Relaxed surfaces of CsSmSiS4 (P212121)

Miller indices refer to the conventional cell with roughly a = 6.4 Å, b = 6.7 Å, c = 17.8 Å. A slab's termination, or an adsorbate's site, needn't be the most stable one. Unless it was free, the lattice is the bulk crystal's, which may come from another functional.

A (001) slab (4 Cs, 16 S, 4 Si and 4 Sm atoms), relaxed in r2SCAN+rVV10:
28
Lattice="6.3782 0 0 0 6.7079 0 0 0 32.863" pbc="T T F"
Cs 6.356 0.068 8.369
S 0.349 3.45 9.25
S 3.639 5.049 10.125
S 3.868 1.7 10.291
Si 5.03 3.479 10.482
S 0.755 0.45 11.536
Sm 1.88 3.252 11.624
Sm 4.501 6.596 12.414
S 5.624 3.798 12.505
Si 1.347 0.125 13.549
S 2.51 5.058 13.758
S 2.744 1.688 13.909
S 6.043 0.096 14.797
Cs 0.002 3.419 15.842
Cs 3.191 6.643 17.021
S 2.854 3.258 18.066
S 5.933 1.666 18.954
S 5.699 5.004 19.105
Si 4.536 3.229 19.314
Sm 1.312 3.466 20.449
S 2.434 6.264 20.358
Sm 5.069 0.102 21.239
S 3.944 2.904 21.327
Si 1.841 6.583 22.381
S 0.679 1.654 22.572
S 0.45 5.013 22.738
S 3.538 6.611 23.613
Cs 3.167 3.286 24.494
